Relaxed structures: Fm-3m LiF(100) on I4/mcm SrS2(001)

9 cells of LiF(100) on 2 of SrS2(001), with [01-1] along [1-10]; the film is strained by +2.6% and +2.6% in the plane and −1.4% along its normal. The learned potential PET-MAD placed the film on the substrate, for up to three pairs of terminations. DFT then relaxed up to 6 Å on each side of the interface, with the rest of the substrate held and the rest of the film rigid, and the same atoms of each slab alone.

The interface (81 F, 81 Li, 40 S and 20 Sr atoms), relaxed in r2SCAN+rVV10:
222
Lattice="6.1029 6.1029 0 -6.1029 6.1029 0 0 0 50.4" pbc="T T F"
S -2.317 5.364 6.72
S 3.786 5.364 6.72
S -3.787 6.848 6.721
S 2.316 6.848 6.721
Sr -3.047 3.053 8.345
Sr 0.003 6.098 8.336
Sr -3.047 9.156 8.345
Sr 0.003 12.201 8.336
S 0.743 2.308 10.191
S -0.744 3.8 10.198
S 0.743 8.41 10.191
S -0.744 9.903 10.198
S -3.799 5.358 10.297
S 2.304 5.358 10.297
S -2.304 6.846 10.296
S 3.799 6.846 10.296
Sr 0 0 12.165
Sr -3.051 3.051 12.165
Sr 3.051 3.051 12.165
Sr 0 6.103 12.165
S -0.743 2.308 14.074
S 0.743 3.795 14.074
S -2.308 5.359 14.074
S 3.795 5.359 14.074
S -3.795 6.846 14.074
S 2.308 6.846 14.074
S -0.743 8.411 14.074
S 0.743 9.898 14.074
Sr 0 0 15.983
Sr -3.051 3.051 15.983
Sr 3.051 3.051 15.983
Sr 0 6.103 15.983
S 0.743 2.308 17.892
S -0.743 3.795 17.892
S -3.795 5.359 17.892
S 2.308 5.359 17.892
S -2.308 6.846 17.892
S 3.795 6.846 17.892
S 0.743 8.411 17.892
S -0.743 9.898 17.892
Sr 0 0 19.8
Sr -3.051 3.051 19.8
Sr 3.051 3.051 19.8
Sr 0 6.103 19.8
S 3.793 5.33 21.522
S -2.31 5.39 21.477
S -3.834 6.831 21.545
S 2.354 6.857 21.498
S -0.81 2.386 21.895
S 0.811 3.754 21.896
S -0.679 8.346 21.886
S 0.69 9.966 21.896
Sr -3.004 3.667 23.723
Sr 5.56 6.104 23.735
Sr 0.606 6.172 23.716
Sr -3.071 8.633 23.724
S -1.964 6.186 25.016
S 3.085 5.101 25.149
S 3.036 7.194 25.148
S -4.043 6.106 25.242
F 0.132 3.914 27.941
F 0.13 7.948 27.937
F 2.177 9.97 27.937
F 0.1 12.033 27.927
F -1.86 1.885 28.023
Li 2.191 3.93 28.036
Li -3.934 5.932 27.966
F 2.155 5.936 28.049
Li 4.191 5.93 28.036
Li 2.199 7.937 28.01
F -3.929 8.007 27.965
F -1.875 9.971 27.992
Li 0.138 1.877 28.064
Li -1.896 3.912 28.083
F -1.906 5.92 28.074
Li 0.118 5.933 28.083
Li -1.9 7.938 28.059
Li 0.133 9.981 28.05
F -3.956 5.93 29.941
Li -3.929 7.968 29.947
Li 2.17 9.998 29.943
Li 0.137 12.034 29.943
F 0.149 1.867 29.963
F -1.897 3.895 29.982
Li 0.145 3.902 29.963
F 2.17 3.897 29.965
Li -1.917 5.931 29.982
F 0.136 5.932 29.983
Li 2.173 5.936 29.975
F 4.215 5.927 29.963
F -1.895 7.968 29.973
Li 0.144 7.961 29.955
F 2.168 7.973 29.959
Li 4.206 7.966 29.965
Li -1.897 9.995 29.957
F 0.146 9.996 29.952
Li 0.141 1.863 31.924
Li -1.899 3.896 31.929
F 0.139 3.897 31.921
Li 2.173 3.895 31.925
Li -3.941 5.931 31.919
F -1.905 5.933 31.923
Li 0.136 5.933 31.93
F 2.174 5.934 31.921
Li 4.21 5.93 31.925
F -3.931 7.964 31.916
Li -1.898 7.968 31.927
F 0.138 7.968 31.918
Li 2.171 7.971 31.923
F 4.207 7.964 31.919
F -1.895 10.001 31.917
Li 0.139 10 31.922
F 2.169 10.002 31.915
F 0.137 12.034 31.914
F 0.137 1.864 33.88
F -1.897 3.898 33.88
Li 0.137 3.898 33.88
F 2.171 3.898 33.88
F -3.932 5.932 33.88
Li -1.897 5.932 33.88
F 0.137 5.932 33.88
Li 2.171 5.932 33.88
F 4.206 5.932 33.88
Li -3.932 7.966 33.88
F -1.897 7.966 33.88
Li 0.137 7.966 33.88
F 2.171 7.966 33.88
Li 4.206 7.966 33.88
Li -1.897 10.001 33.88
F 0.137 10.001 33.88
Li 2.171 10.001 33.88
Li 0.137 12.035 33.88
Li 0.137 1.864 35.836
Li -1.897 3.898 35.836
F 0.137 3.898 35.836
Li 2.171 3.898 35.836
Li -3.932 5.932 35.836
F -1.897 5.932 35.836
Li 0.137 5.932 35.836
F 2.171 5.932 35.836
Li 4.206 5.932 35.836
F -3.932 7.966 35.836
Li -1.897 7.966 35.836
F 0.137 7.966 35.836
Li 2.171 7.966 35.836
F 4.206 7.966 35.836
F -1.897 10.001 35.836
Li 0.137 10.001 35.836
F 2.171 10.001 35.836
F 0.137 12.035 35.836
F 0.137 1.864 37.791
F -1.897 3.898 37.791
Li 0.137 3.898 37.791
F 2.171 3.898 37.791
F -3.932 5.932 37.791
Li -1.897 5.932 37.791
F 0.137 5.932 37.791
Li 2.171 5.932 37.791
F 4.206 5.932 37.791
Li -3.932 7.966 37.791
F -1.897 7.966 37.791
Li 0.137 7.966 37.791
F 2.171 7.966 37.791
Li 4.206 7.966 37.791
Li -1.897 10.001 37.791
F 0.137 10.001 37.791
Li 2.171 10.001 37.791
Li 0.137 12.035 37.791
Li 0.137 1.864 39.747
Li -1.897 3.898 39.747
F 0.137 3.898 39.747
Li 2.171 3.898 39.747
Li -3.932 5.932 39.747
F -1.897 5.932 39.747
Li 0.137 5.932 39.747
F 2.171 5.932 39.747
Li 4.206 5.932 39.747
F -3.932 7.966 39.747
Li -1.897 7.966 39.747
F 0.137 7.966 39.747
Li 2.171 7.966 39.747
F 4.206 7.966 39.747
F -1.897 10.001 39.747
Li 0.137 10.001 39.747
F 2.171 10.001 39.747
F 0.137 12.035 39.747
F 0.138 1.863 41.706
F -1.897 3.897 41.706
Li 0.144 3.9 41.718
F 2.172 3.897 41.706
F -3.931 5.931 41.706
Li -1.89 5.934 41.718
F 0.138 5.931 41.706
Li 2.178 5.934 41.718
F 4.206 5.931 41.706
Li -3.925 7.969 41.718
F -1.897 7.966 41.706
Li 0.144 7.969 41.718
F 2.172 7.966 41.706
Li 4.212 7.969 41.718
Li -1.89 10.003 41.718
F 0.138 10 41.706
Li 2.178 10.003 41.718
Li 0.144 12.037 41.718
Li 0.14 1.862 43.626
Li -1.894 3.896 43.626
Li 2.174 3.896 43.626
Li -3.929 5.931 43.626
Li 0.14 5.931 43.626
Li 4.208 5.931 43.626
Li -1.895 7.965 43.626
Li 2.174 7.965 43.626
Li 0.14 9.999 43.626
F 0.139 3.898 43.705
F -1.895 5.933 43.705
F 2.174 5.933 43.705
F -3.929 7.967 43.705
F 0.139 7.967 43.705
F 4.208 7.967 43.705
F -1.895 10.001 43.705
F 2.174 10.001 43.705
F 0.139 12.035 43.705

The strained slab of Fm-3m LiF(100) alone (81 F and 81 Li atoms), relaxed in r2SCAN+rVV10:
162
Lattice="6.1029 6.1029 0 -6.1029 6.1029 0 0 0 28.8" pbc="T T F"
F 0.14 3.902 6.546
F -1.895 5.935 6.546
F 2.174 5.935 6.546
F -3.93 7.969 6.546
F 0.14 7.97 6.546
F 4.209 7.969 6.546
F -1.896 10.003 6.546
F 2.174 10.003 6.546
F 0.139 12.037 6.546
Li 0.138 1.86 6.604
Li -1.895 3.898 6.606
Li 2.17 3.898 6.606
Li -3.925 5.933 6.606
Li 0.138 5.932 6.606
Li 4.207 5.932 6.605
Li -1.896 7.971 6.604
Li 2.172 7.967 6.604
Li 0.141 10.002 6.606
F 0.139 1.866 8.53
F -1.894 3.901 8.53
Li 0.139 3.898 8.517
F 2.173 3.901 8.53
F -3.929 5.934 8.53
Li -1.895 5.933 8.518
F 0.139 5.936 8.53
Li 2.174 5.935 8.517
F 4.207 5.935 8.53
Li -3.931 7.967 8.518
F -1.895 7.969 8.53
Li 0.138 7.968 8.517
F 2.174 7.97 8.53
Li 4.208 7.968 8.518
Li -1.898 10.002 8.518
F 0.139 10.004 8.53
Li 2.172 10.001 8.517
Li 0.138 12.034 8.517
Li 0.137 1.865 10.486
Li -1.896 3.901 10.488
F 0.139 3.901 10.487
Li 2.171 3.9 10.488
Li -3.93 5.933 10.488
F -1.896 5.935 10.487
Li 0.141 5.936 10.488
F 2.173 5.936 10.487
Li 4.206 5.934 10.487
F -3.93 7.97 10.487
Li -1.897 7.968 10.487
F 0.139 7.97 10.487
Li 2.173 7.972 10.487
F 4.208 7.97 10.487
F -1.896 10.004 10.487
Li 0.135 10.002 10.488
F 2.174 10.004 10.487
F 0.139 12.038 10.487
F 0.138 1.867 12.448
F -1.896 3.902 12.448
Li 0.138 3.902 12.448
F 2.172 3.902 12.448
F -3.931 5.936 12.448
Li -1.896 5.936 12.448
F 0.138 5.936 12.448
Li 2.172 5.936 12.448
F 4.206 5.936 12.448
Li -3.931 7.97 12.448
F -1.896 7.97 12.448
Li 0.138 7.97 12.448
F 2.172 7.97 12.448
Li 4.206 7.97 12.448
Li -1.896 10.005 12.448
F 0.138 10.005 12.448
Li 2.172 10.005 12.448
Li 0.138 12.039 12.448
Li 0.138 1.867 14.403
Li -1.896 3.902 14.403
F 0.138 3.902 14.403
Li 2.172 3.902 14.403
Li -3.931 5.936 14.403
F -1.896 5.936 14.403
Li 0.138 5.936 14.403
F 2.172 5.936 14.403
Li 4.206 5.936 14.403
F -3.931 7.97 14.403
Li -1.896 7.97 14.403
F 0.138 7.97 14.403
Li 2.172 7.97 14.403
F 4.206 7.97 14.403
F -1.896 10.005 14.403
Li 0.138 10.005 14.403
F 2.172 10.005 14.403
F 0.138 12.039 14.403
F 0.138 1.867 16.359
F -1.896 3.902 16.359
Li 0.138 3.902 16.359
F 2.172 3.902 16.359
F -3.931 5.936 16.359
Li -1.896 5.936 16.359
F 0.138 5.936 16.359
Li 2.172 5.936 16.359
F 4.206 5.936 16.359
Li -3.931 7.97 16.359
F -1.896 7.97 16.359
Li 0.138 7.97 16.359
F 2.172 7.97 16.359
Li 4.206 7.97 16.359
Li -1.896 10.005 16.359
F 0.138 10.005 16.359
Li 2.172 10.005 16.359
Li 0.138 12.039 16.359
Li 0.138 1.867 18.315
Li -1.896 3.902 18.315
F 0.138 3.902 18.315
Li 2.172 3.902 18.315
Li -3.931 5.936 18.315
F -1.896 5.936 18.315
Li 0.138 5.936 18.315
F 2.172 5.936 18.315
Li 4.206 5.936 18.315
F -3.931 7.97 18.315
Li -1.896 7.97 18.315
F 0.138 7.97 18.315
Li 2.172 7.97 18.315
F 4.206 7.97 18.315
F -1.896 10.005 18.315
Li 0.138 10.005 18.315
F 2.172 10.005 18.315
F 0.138 12.039 18.315
F 0.138 1.867 20.274
F -1.896 3.901 20.274
Li 0.145 3.904 20.286
F 2.173 3.901 20.274
F -3.93 5.935 20.274
Li -1.89 5.938 20.286
F 0.138 5.935 20.274
Li 2.179 5.938 20.286
F 4.207 5.935 20.274
Li -3.924 7.973 20.286
F -1.896 7.97 20.274
Li 0.145 7.973 20.286
F 2.173 7.97 20.274
Li 4.213 7.973 20.286
Li -1.89 10.007 20.286
F 0.138 10.004 20.274
Li 2.179 10.007 20.286
Li 0.145 12.041 20.286
Li 0.141 1.866 22.194
Li -1.894 3.9 22.194
Li 2.175 3.9 22.194
Li -3.928 5.935 22.194
Li 0.141 5.935 22.194
Li 4.209 5.935 22.194
Li -1.894 7.969 22.194
Li 2.175 7.969 22.194
Li 0.141 10.003 22.194
F 0.14 3.902 22.272
F -1.894 5.936 22.272
F 2.175 5.936 22.272
F -3.928 7.971 22.272
F 0.14 7.971 22.272
F 4.209 7.971 22.272
F -1.894 10.005 22.272
F 2.175 10.005 22.272
F 0.14 12.039 22.272
